Relaxed point defects in NaKZn2H2Te2 (P21/m)

Each is one defect in a periodic cell, named by the atoms that it adds and removes. Nearby atoms may have rearranged, and its site needn't be the most stable one. Unless it was free, the lattice is the bulk crystal's, which may come from another functional.

One Zn vacancy (H16K8Na8Te16Zn15), relaxed in r2SCAN+rVV10:
63
Lattice="6.6941 0 8.9568 3.5445 8.4494 -8.9575 0 16.8988 0" pbc="T T T"
Te 4.03 11.123 -7.564
Te 3.179 7.298 -7.102
Te 3.32 15.571 -7.019
Te 3.268 19.902 -6.992
Na 5.308 22.18 -5.261
Na 5.573 13.809 -5.207
Na 5.484 17.959 -5.225
H 6.223 24.356 -5.222
Na 5.267 9.489 -5.092
H 7.154 9.596 -3.678
H 7.329 22.223 -3.716
H 7.418 13.74 -3.577
H 7.362 17.967 -3.63
H 4.727 17.929 -3.001
H 4.716 22.208 -3.013
H 4.8 13.629 -2.917
H 4.646 9.643 -2.831
Zn 6.27 22.224 -2.477
Zn 6.341 13.693 -2.359
Zn 6.264 17.969 -2.434
Zn 6.22 9.568 -2.349
K 3.247 20.08 -2.1
K 3.316 7.424 -1.902
K 3.218 15.83 -1.916
K 3.276 11.66 -1.749
Te 6.783 7.416 -0.934
Te 6.67 20.085 -0.891
Te 6.981 11.619 -0.786
Te 6.686 15.871 -0.849
Zn 9.463 24.413 -0.793
Zn 9.312 15.741 -0.69
Zn 9.294 20.013 -0.692
Zn 1.139 5.213 0.614
Zn 0.769 13.665 0.747
Zn 0.924 9.362 0.795
Te 3.71 5.377 0.898
Te 2.94 18.247 0.915
Te 3.542 9.526 0.969
Te 3.413 13.797 0.958
K 7.009 9.415 1.927
K 7.04 5.271 1.962
K 6.745 13.872 1.973
K 7.01 17.974 2.041
Zn 3.995 3.265 2.46
Zn 4.051 7.436 2.523
Zn 3.948 11.659 2.51
Zn 3.649 15.956 2.455
H 5.216 16.182 2.835
H 5.525 3.097 2.96
H 5.502 11.674 3.039
H 5.575 7.44 3.105
H 2.918 3.283 3.68
H 2.946 7.415 3.717
H 2.865 11.646 3.717
Na 4.773 3.099 5.212
Na 4.684 15.979 5.219
Na 4.821 7.417 5.327
Na 4.764 11.666 5.306
Te 6.997 17.79 6.489
Te 7.028 5.277 6.984
Te 6.94 13.636 7.035
Te 6.948 9.433 7.127
Zn 6.066 2.88 7.893
